Relaxed structures: Al3Ta on amorphous SiO2

The learned potential PET-MAD made the oxide and the electrode by melting and quenching. DFT then relaxed the atoms toward forces of 0.1 eV/Å.

A periodic stack of oxide and electrode (Al53O68Si34Ta18), relaxed in r2SCAN:
173
Lattice="10.5 0 0 0 10.5 0 0 0 25.2215" pbc="T T T"
Si 6.66 10.002 0.057
Si 6.52 4.784 0.377
Si 3.781 5.91 0.524
O 8.906 2.534 0.554
O 2.905 4.58 0.905
Si 3.989 0.195 0.964
O 5.286 5.595 0.977
Si 0.278 7.088 1.01
O 5.33 9.749 0.957
O 0.544 5.495 1.108
O 9.163 7.263 1.083
O 7.919 9.913 1.056
O 0.845 2.812 1.367
O 3.344 7.212 1.353
O 2.712 9.787 1.35
O 7.713 4.951 1.47
Si 1.484 4.3 1.628
Si 9.854 2.302 1.841
O 4.096 1.38 2.071
Si 8.329 6.303 2.085
Si 2.599 8.393 2.139
O 1.038 7.929 2.195
O 9.734 0.743 2.38
Si 8.241 0.04 2.504
O 7.294 1.327 2.723
O 7.134 7.144 2.771
O 9.354 3.29 3.021
O 9.454 6.002 3.198
O 1.571 4.353 3.253
O 5.575 3.195 3.435
Si 4.384 2.02 3.538
O 3.351 8.692 3.575
O 7.883 9.471 3.702
Si 6.678 2.087 4.005
O 3.379 6.203 4.007
Si 7.248 8.01 4.13
O 2.984 2.396 4.255
O 5.415 1.104 4.486
Si 4.084 7.612 4.541
Si 9.347 3.289 4.639
Si 1.771 3.422 4.574
O 5.679 7.924 4.704
Si 9.585 6.236 4.778
O 7.922 2.513 4.987
O 0.355 2.706 4.994
O 0.656 6.639 5.08
O 8.38 7.314 5.124
Si 2.205 6.108 5.199
O 9.26 4.747 5.366
O 2.164 4.559 5.693
O 3.144 7.337 5.978
Al 3.58 0.036 7.154
Al 5.836 1.114 7.742
Al 3.738 2.725 7.682
Al 5.867 4.146 7.752
Al 3.116 7.572 7.904
Al 1.4 0.927 7.992
Al 9.541 0.071 8.216
Al 9.558 4.952 8.567
Al 5.4 9.09 8.605
Al 5.462 6.531 8.725
Al 8.287 8.014 8.655
Al 0.568 8.259 8.66
Al 8.311 2.623 9.021
Al 1.54 5.931 9.393
Al 0.83 3.141 9.493
Ta 7.381 0.084 9.588
Al 2.872 9.592 9.611
Al 3.899 4.474 9.795
Al 5.709 2.519 9.946
Ta 7.211 4.958 10.021
Ta 3.079 1.768 10.132
Al 0.859 0.066 10.658
Al 9.315 6.556 10.837
Al 3.954 7.613 10.793
Ta 5.046 0.064 11.048
Ta 6.765 7.687 10.995
Al 9.226 1.322 11.117
Al 9.153 9.14 11.088
Al 9.599 3.958 11.31
Ta 1.062 7.903 11.397
Ta 2.102 4.515 11.797
Ta 7.173 2.62 12.121
Al 5.114 5.349 12.144
Al 1.441 1.952 12.267
Ta 2.751 9.752 12.481
Al 7.296 10.186 12.493
Al 4.099 2.84 12.707
Al 7.761 5.356 12.744
Al 5.265 8.566 13.04
Al 0.093 5.87 13.126
Al 2.819 6.892 13.073
Ta 10.189 0.165 13.271
Ta 8.516 7.899 13.557
Al 9.207 3.248 13.905
Ta 5.107 0.67 13.983
Al 0.865 8.445 14.148
Ta 1.411 3.629 14.415
Ta 6.384 3.639 14.521
Al 2.254 0.727 14.617
Al 7.82 1.127 14.591
Al 6.209 6.62 14.596
Ta 3.868 5.185 14.799
Ta 3.6 8.416 15.151
Ta 9.005 5.609 15.324
Al 1.394 6.125 15.496
Ta 6.412 9.324 15.45
Al 3.963 2.632 15.573
Al 9.238 9.511 15.742
Al 10.341 1.469 15.823
Al 6.319 1.443 16.641
Al 8.192 3.212 16.644
Al 4.139 0.087 16.692
Al 6.171 5.013 16.802
Al 7.758 7.471 16.849
Al 1.429 9.594 16.779
Al 0.133 3.913 16.905
Al 5.096 7.334 17.145
Al 2.744 4.458 17.214
Al 10.366 7.393 17.231
Al 2.032 1.804 17.274
Al 2.592 7.133 17.679
O 7.49 9.814 19.54
O 9.338 1.214 19.808
O 1.715 1.523 19.977
O 6.656 6.965 19.997
O 4.325 2.259 20.229
O 6.885 1.977 20.267
Si 7.884 0.705 20.367
Si 7.037 8.491 20.416
O 1.299 5.344 20.531
Si 0.186 1.569 20.617
O 5.803 4.438 20.674
Si 5.679 2.83 20.931
Si 2.991 1.805 21.005
Si 6.445 5.837 21.209
O 0.014 3.072 21.262
O 5.976 9.183 21.498
Si 1.24 4.084 21.622
O 8.184 8.315 21.611
O 0.294 0.391 21.699
O 3.058 6.956 21.732
O 7.885 5.396 21.845
Si 1.559 6.4 21.78
O 2.513 3.109 21.854
O 7.899 0.34 21.989
O 3.337 0.559 21.984
O 0.607 7.658 22.123
O 5.521 6.611 22.31
O 5.509 2.555 22.547
Si 7.304 9.395 22.494
O 1.29 5.165 22.866
Si 4.135 7.222 22.905
Si 0.236 0.199 23.278
O 7.892 2.603 23.351
Si 8.437 5.473 23.369
O 3.959 8.8 23.355
Si 3.228 10.262 23.393
Si 10.31 7.915 23.514
O 9.117 6.882 23.635
O 9.748 9.451 23.619
O 1.662 10.145 23.76
O 10.351 1.647 23.891
Si 6.397 2.354 23.884
O 9.519 4.337 23.862
O 6.964 9.018 24.022
Si 9.235 2.777 24.207
O 3.763 6.289 24.181
O 7.1 5.451 24.263
O 6.434 0.899 24.537
O 3.793 0.666 24.64
O 0.78 7.65 24.8
O 6.021 3.315 25.141

A periodic stack of oxide and electrode (Al53O68Si34Ta18), relaxed in r2SCAN:
173
Lattice="10.5 0 0 0 10.5 0 0 0 27.0052" pbc="T T T"
O 2.198 7.448 0.123
O 6.895 7.729 0.206
O 5.587 5.363 0.368
Si 3.423 8.416 0.547
Si 5.334 3.838 0.849
O 9.424 3.885 1.01
O 6.784 3.185 1.131
Si 0.261 4.812 1.074
Si 5.955 6.769 1.1
O 7.266 10.203 1.123
O 4.56 7.563 1.325
O 1.627 3.987 1.363
O 2.939 9.598 1.522
Si 8.217 3.236 1.882
O 2.622 1.675 2.004
O 4.25 3.815 2.065
O 8.647 1.718 2.218
Si 2.728 3.26 2.295
O 0.018 5.879 2.263
Si 8.012 0.246 2.431
O 6.785 6.392 2.446
Si 2.608 0.191 2.644
O 9.194 9.69 2.732
O 7.948 4.091 3.232
O 1.17 10.355 3.279
O 6.968 0.348 3.659
Si 7.443 5.564 3.684
O 3.696 0.179 3.839
O 2.397 3.569 3.847
Si 10.367 6.392 3.786
O 0.322 7.932 3.841
Si 10.422 9.472 3.752
O 8.799 6.287 4.233
O 4.833 7.652 4.434
O 0.925 5.598 4.722
O 6.254 5.394 4.789
O 0.071 2.024 4.923
Si 2.163 4.622 5.057
O 9.925 9.974 5.22
Si 6.728 0.411 5.256
O 3.578 5.372 5.324
Si 4.949 6.229 5.276
Si 3.862 0.459 5.421
O 5.326 1.187 5.581
Si 9.635 0.955 5.765
Si 5.168 8.496 5.832
O 6.538 9.376 5.778
O 8.043 1.15 5.914
O 2.573 1.257 5.976
Si 1.236 2.143 6.103
O 3.967 9.527 6.187
O 1.687 3.672 6.31
O 5.248 7.083 6.678
O 0.111 1.299 7.117
Al 9.601 7.656 8.773
Al 1.711 7.034 8.885
Al 10.214 0.721 8.972
Al 0.015 5.146 9.148
Al 3.863 5.718 9.109
Al 9.15 3.084 9.653
Al 3.535 3.26 9.778
Al 7.706 0.886 9.921
Al 1.018 9.241 9.889
Al 8.221 5.671 10.141
Al 5.459 10.027 10.243
Al 5.738 6.879 10.335
Al 3.158 0.688 10.449
Al 1.086 2.451 10.538
Al 7.81 8.516 10.494
Al 1.997 5.225 11.01
Ta 3.034 7.912 11.308
Al 5.162 2.195 11.427
Ta 10.348 7.156 11.509
Al 9.564 10.107 11.684
Al 7.537 3.273 11.772
Al 4.499 4.952 11.881
Ta 10.111 4.359 12.044
Al 5.606 8.53 12.367
Ta 1.663 10.101 12.385
Ta 7.105 0.542 12.645
Ta 7.166 5.93 12.618
Ta 2.712 2.977 12.821
Al 0.042 1.798 12.95
Al 8.253 8.375 13.111
Ta 4.29 0.471 13.346
Ta 1.827 6.35 13.434
Ta 5.618 3.338 13.948
Al 4.774 6.47 13.988
Al 9.561 5.97 14.073
Al 0.311 8.468 14.125
Ta 8.585 3.088 14.293
Al 3.209 8.66 14.255
Al 0.725 3.942 14.528
Ta 9.041 0.06 14.551
Al 1.864 0.746 14.788
Ta 6.216 8.7 14.912
Al 6.319 0.939 15.162
Al 3.067 4.729 15.189
Al 7.037 5.679 15.294
Ta 3.89 2.223 15.834
Al 8.661 7.883 15.762
Ta 0.887 6.683 16.234
Al 6.961 3.134 16.411
Ta 3.729 7.176 16.462
Ta 4.324 9.922 16.544
Al 9.475 4.535 16.586
Al 0.04 9.554 16.568
Al 9.747 1.804 16.654
Al 5.006 4.782 16.851
Al 7.598 10.02 17.035
Al 1.46 3.485 17.138
Ta 6.329 7.419 17.445
Al 1.992 0.887 17.48
Al 5.667 1.415 17.953
Al 9.197 6.866 18.043
Al 1.934 8.647 18.081
Al 7.293 4.974 18.282
Al 2.54 5.498 18.329
Al 8.089 2.293 18.632
Al 3.555 2.889 18.811
Al 4.265 8.045 19.167
Al 6.192 9.697 19.159
Al 4.914 5.563 19.433
Al 3.605 0.113 19.494
O 9.539 7.047 19.723
Al 6.051 3.144 20.017
Si 1.052 8.99 20.4
O 0.961 2.405 20.816
O 0.383 5.082 20.917
O 10.121 9.716 20.901
O 2.144 10.359 20.967
Si 10.227 6.581 21.059
O 0.933 7.639 21.41
Si 0.227 3.641 21.592
Si 1.64 1.224 21.737
O 9.172 3.244 21.698
O 6.59 2.882 21.923
O 8.382 0.682 22.143
O 9.07 6.464 22.214
Si 8.123 2.232 22.339
Si 9.738 10.29 22.352
O 2.818 2.014 22.544
O 3.69 7.255 22.488
O 6.556 7.498 22.585
O 0.488 0.742 22.797
O 3.301 4.668 22.957
O 0.871 3.692 23.101
Si 7.775 6.564 23.151
Si 5.09 7.71 23.244
Si 2.428 3.366 23.387
O 7.08 5.118 23.396
Si 6.608 3.61 23.494
O 9.447 9.261 23.549
Si 3.409 6.119 23.665
O 4.926 9.233 23.735
O 7.854 2.638 23.908
O 5.286 3.323 24.304
O 4.824 6.552 24.422
O 8.293 7.166 24.569
O 2.21 6.211 24.736
O 2.779 3.028 24.931
Si 9.353 8.36 24.884
O 4.369 0.928 25.032
Si 4.898 9.925 25.189
Si 4.272 2.502 25.272
O 0.309 7.82 25.281
O 6.399 9.926 25.745
Si 1.306 6.761 25.962
O 3.959 9.087 26.189
O 8.822 9.183 26.177
O 0.46 5.569 26.663
O 4.64 2.891 26.765
Si 7.352 9.238 26.84

A periodic stack of oxide and electrode (Al53O68Si34Ta18), relaxed in r2SCAN:
173
Lattice="10.5 0 0 0 10.5 0 0 0 28.0034" pbc="T T T"
O 5.23 8.317 0.038
O 4.83 1 0.064
O 7.874 8.019 0.409
Si 9.298 7.243 0.68
Si 6.459 8.47 1.053
O 2.663 10.449 1.055
O 10.141 8.366 1.44
Si 5.445 0.885 1.55
O 9.528 5.895 1.61
O 6.3 10.011 1.663
O 6.057 2.333 2.086
O 6.347 7.299 2.143
O 0.559 0.026 2.331
O 1.634 5.634 2.306
O 3.775 3.93 2.409
Si 2.165 0.315 2.565
O 4.149 1.157 2.633
Si 0.071 5.281 2.72
Si 10.11 9.322 2.706
O 10.499 3.661 2.879
Si 4.692 2.716 2.968
Si 3.023 5.243 3.062
O 4.125 6.427 3.142
O 8.659 9.911 3.201
O 1.814 1.776 3.268
Si 5.637 6.89 3.494
O 2.718 9.655 3.598
Si 0.442 2.447 3.877
O 0.193 8.518 3.981
O 9.57 1.631 4.23
O 10.186 5.847 4.194
O 6.488 5.754 4.3
O 5.739 8.24 4.393
Si 8.616 0.348 4.545
O 4.924 2.989 4.527
O 2.593 4.96 4.583
O 7.057 0.707 4.946
Si 3.03 9.595 5.188
O 4.173 0.276 5.331
O 1.019 2.941 5.32
Si 0.123 8.931 5.54
O 9.378 9.987 5.731
Si 1.939 4.165 5.821
Si 10.05 5.997 5.801
Si 5.703 0.514 5.88
Si 6.856 5.648 5.896
O 3.764 8.309 5.926
O 1.556 9.637 5.923
Si 5.403 8.243 5.982
Si 4.872 3.269 6.133
O 8.474 5.583 6.15
O 10.286 7.536 6.299
O 6.008 4.382 6.466
O 0.803 5.16 6.496
O 3.327 3.646 6.59
O 6.16 6.959 6.607
O 5.991 9.607 6.674
O 5.468 1.866 6.766
Al 9.132 2.524 8.892
Al 9.701 10.488 8.99
Al 4.619 8.418 9.415
Al 7.444 8.965 9.393
Al 5.647 1.583 9.533
Al 0.119 4.386 9.671
Al 3.873 5.946 9.815
Al 5.569 4.057 9.909
Al 1.085 1.842 9.976
Al 1.006 8.995 10.079
Al 3.111 0.078 10.274
Al 9.184 6.877 10.388
Al 1.505 6.521 10.648
Al 8.058 4.468 10.705
Al 7.907 0.852 10.752
Ta 6.416 6.833 10.857
Ta 5.647 10 11.351
Al 4.126 2.238 11.567
Al 2.121 3.974 11.672
Al 8.105 8.756 11.926
Al 10.294 10.496 11.918
Ta 9.588 2.589 12.017
Al 4.083 7.643 11.985
Al 10.314 5.212 12.343
Ta 6.65 2.704 12.447
Al 4.915 5.117 12.403
Ta 0.012 7.894 12.728
Al 1.855 1.577 12.825
Ta 2.374 9.495 12.909
Ta 7.923 6.094 13.194
Ta 2.139 6.253 13.437
Al 6.192 8.207 13.47
Ta 7.714 0.446 13.583
Al 4.81 0.567 13.646
Ta 3.734 3.305 14.118
Al 0.819 3.564 14.051
Ta 10.459 0.543 14.594
Al 8.716 2.872 14.606
Al 6.348 4.371 14.579
Al 8.719 8.551 14.698
Al 4.314 5.865 14.951
Al 3.899 8.357 14.975
Ta 10.082 5.963 15.096
Al 1.075 8.488 15.103
Ta 2.757 0.33 15.405
Ta 6.144 1.924 15.596
Ta 6.693 6.815 15.834
Al 6.352 9.666 15.777
Al 2.054 4.928 15.885
Ta 0.826 2.427 16.487
Al 3.61 2.575 16.649
Ta 8.526 0.877 16.7
Ta 8.07 4.415 16.692
Al 5.395 4.434 17.024
Al 0.419 10.182 17.228
Al 0.984 7.238 17.35
Al 8.607 8.442 17.361
Al 2.921 9.024 17.598
Al 4.96 0.476 17.74
Al 0.017 4.876 17.729
Al 3.804 6.516 17.754
Al 5.664 8.421 18.132
Al 6.909 2.471 18.329
Al 2.364 1.105 18.431
Al 2.47 4.143 18.529
Al 7.255 6.391 18.509
Al 9.611 2.429 18.698
Al 7.532 10.261 19.144
Al 4.495 2.708 19.267
Al 9.75 7.024 19.283
Al 8.651 4.568 19.621
O 7.756 9.946 20.843
Si 0.09 8.463 21.025
O 0.326 10.121 21.038
O 6.88 7.526 21.474
O 1.547 7.953 21.549
O 2.744 5.672 21.92
Si 7.846 8.792 21.945
O 5.314 5.308 21.982
O 4.247 7.755 21.95
O 9.378 8.256 22.146
O 1.186 1.839 22.17
Si 5.617 6.904 22.261
Si 2.73 7.252 22.321
Si 0.581 0.36 22.447
O 3.417 3.249 22.494
Si 3.904 4.787 22.635
Si 1.998 2.811 23.182
O 7.321 9.205 23.435
O 9.808 0.306 23.516
O 1.508 9.985 23.52
O 1.107 4.109 23.619
O 5.949 7.026 23.845
O 2.524 7.322 23.936
O 3.968 5.156 24.226
O 2.302 2.02 24.558
Si 6.812 8.18 24.578
Si 0.266 9.993 24.617
O 10.025 5.742 24.975
Si 3.128 6.292 25.038
Si 0.728 4.651 25.118
O 10.375 8.521 25.147
O 8.027 7.45 25.353
Si 9.588 7.176 25.637
O 5.836 8.957 25.602
O 1.948 5.484 25.796
O 0.519 0.524 25.854
Si 1.405 1.895 25.906
O 0.523 3.279 26.013
O 3.951 7.14 26.126
Si 4.611 8.541 26.571
O 3.506 9.735 26.646
O 2.451 1.696 27.12
O 9.864 6.947 27.215
Si 3.328 0.466 27.691
